Relaxed crystal structures

AsTe5 (Cmmm), relaxed in r2SCAN+rVV10:
{"group": "Cmmm", "cell": {"a": 4.155, "b": 14.37, "c": 6.055}, "sites": [["As", "2a", 0, 0, 0], ["Te", "2d", 0, 0, 0.5], ["Te", "4i", 0, 0.3564, 0], ["Te", "4j", 0, 0.3315, 0.5]]}

IrTe2 (C2/m), relaxed in r2SCAN+rVV10:
{"group": "C2/m", "cell": {"a": 20.011, "b": 4.016, "c": 5.35, "beta": 90.56}, "sites": [["Ir", "2a", 0, 0, 0], ["Ir", "4i", 0.3404, 0, 0.5012], ["Te", "4i", 0.1209, 0, 0.213], ["Te", "4i", 0.2199, 0, 0.7417], ["Te", "4i", 0.4556, 0, 0.2786]]}

Cs3Te22 (I4/m), relaxed in r2SCAN+rVV10:
{"group": "I4/m", "cell": {"a": 9.53, "c": 20.587}, "sites": [["Cs", "2a", 0, 0, 0], ["Cs", "4e", 0, 0, 0.3251], ["Te", "4c", 0, 0.5, 0], ["Te", "8h", 0.3062, 0.3967, 0], ["Te", "16i", 0.1025, 0.2994, 0.1923], ["Te", "16i", 0.1387, 0.7125, 0.1158]]}

NiTe (P63/mmc), relaxed in r2SCAN+rVV10:
{"group": "P6_3/mmc", "cell": {"a": 3.976, "c": 5.261}, "sites": [["Ni", "2a", 0, 0, 0], ["Te", "2c", "1/3", "2/3", 0.25]]}

Th7Te12 (P-6), relaxed in r2SCAN+rVV10:
{"group": "P-6", "cell": {"a": 12.517, "c": 4.359}, "sites": [["Th", "1a", 0, 0, 0], ["Th", "3j", 0.1617, 0.439, 0], ["Th", "3k", 0.4516, 0.2879, 0.5], ["Te", "3j", 0.2556, 0.2471, 0], ["Te", "3j", 0.5082, 0.1327, 0], ["Te", "3k", 0.0046, 0.2179, 0.5], ["Te", "3k", 0.1355, 0.6138, 0.5]]}

TiTe (P63/mmc), relaxed in r2SCAN+rVV10:
{"group": "P6_3/mmc", "cell": {"a": 3.885, "c": 6.94}, "sites": [["Ti", "2a", 0, 0, 0], ["Te", "2c", "1/3", "2/3", 0.25]]}

CsMo6Te7 (R-3), relaxed in r2SCAN+rVV10:
{"group": "R-3", "cell": {"a": 10.318, "c": 25.456}, "sites": [["Cs", "6c", 0, 0, 0.1216], ["Mo", "18f", 0.012, 0.1547, 0.5442], ["Mo", "18f", 0.0173, 0.1543, 0.3646], ["Te", "6c", 0, 0, 0.2757], ["Te", "18f", 0.0016, 0.3698, 0.2967], ["Te", "18f", 0.0073, 0.3695, 0.1199]]}
